Orthorhombic Rh6NiAl5 from first principles

The starting structure is a guess, made by putting other elements into another crystal's structure, and relaxing or resizing it with learned potentials.

Structure relaxed by PBEsol in our DFT code. Also run on that structure: the hybrid HSE06 (our DFT code) and r2SCAN (VASP). Relaxed separately: the machine-learned potential SevenNet-l3i5.

Computing times, on virtual CPUs of a shared AMD EPYC server
Method | k-points | One run
PBEsol (our DFT code) | 8×8×5 | 95 s on 1 CPU
r2SCAN (VASP) | 8×8×5 | not given
HSE06 (our DFT code) | 8×8×5 | 3.6 min on 16 CPUs
HISS (our DFT code) | 8×8×5 | 1.9 min on 16 CPUs
SevenNet-l3i5 | n/a | under 1 s on 1 CPU
PBEsol+DMFT (w2dynamics) | 8×6×8 | not given
One run is the wall time to compute the 12-atom cell from scratch, at fixed geometry with those k-points, plus any analysis of its bands, orbitals and charges, which differs between methods. DMFT's k-points and times are for primitive cells, which can have fewer atoms, and one run covers its bands and all the iterations of its loop.

HSE06 tends to make a metal's bands too wide and its moments too large, so a GGA is often nearer to measurement. The density of states is a broadened average over interpolated bands, and can be 20% or more from the value at the Fermi level itself. Bulk Rh6NiAl5 was computed with parallel spins. At its relaxed geometry under PBEsol, the lower of two antiparallel starts ends within 15 meV per magnetic atom, so the true order is left open.

The crystal is orthorhombic (Cmmm). Its primitive cell in fractional coordinates:
a, b, c = 6.62, 6.62, 5.911 Å; α, β, γ = 90°, 90°, 143.13°
Al 0 0 0.5
Al 0.6627 0.3373 0
Al 0.3373 0.6627 0
Al 0.6667 0.3333 0.5
Al 0.3333 0.6667 0.5
Ni 0 0 0
Rh 0.5 0.5 0.2518
Rh 0.5 0.5 0.7482
Rh 0.8324 0.1676 0.2496
Rh 0.1676 0.8324 0.7504
Rh 0.1676 0.8324 0.2496
Rh 0.8324 0.1676 0.7504

At 0 K, PBEsol finds no imaginary vibration at the zone centre.

Property | PBEsol | HSE06 | SevenNet-l3i5 | r2SCAN
Formation energy (eV/atom) | −0.911 | n/a | −0.929 | n/a
Spin moment per atom (μB) | 0.07 | 0.16 | n/a | 0.14
Volume per atom (Å³) | 12.95 | n/a | 13.49 | n/a
Bulk modulus (GPa) | 217 | n/a | 204 | n/a
Density of states within 0.4 eV of E_F (states/eV per atom) | 0.54 | 0.13 | n/a | 0.32
Shear modulus (GPa) | 103 | n/a | 61 | n/a

It has no band gap in PBEsol, and the states at the Fermi level are mainly Rh d and Ni d. It has none in HSE06 or HISS either. Dynamical mean-field theory (PBEsol+DMFT in w2dynamics; U = 8.5 eV and J = 0.93 eV on Ni d; U = 4.5 eV and J = 0.67 eV on Rh d) describes the paramagnet at 600 K. Such results depend on U and J. The paramagnet is a metal whose quasiparticles are damped, so its mass enhancement is rough. It has a mass enhancement of 1.8 and no large unscreened d moment.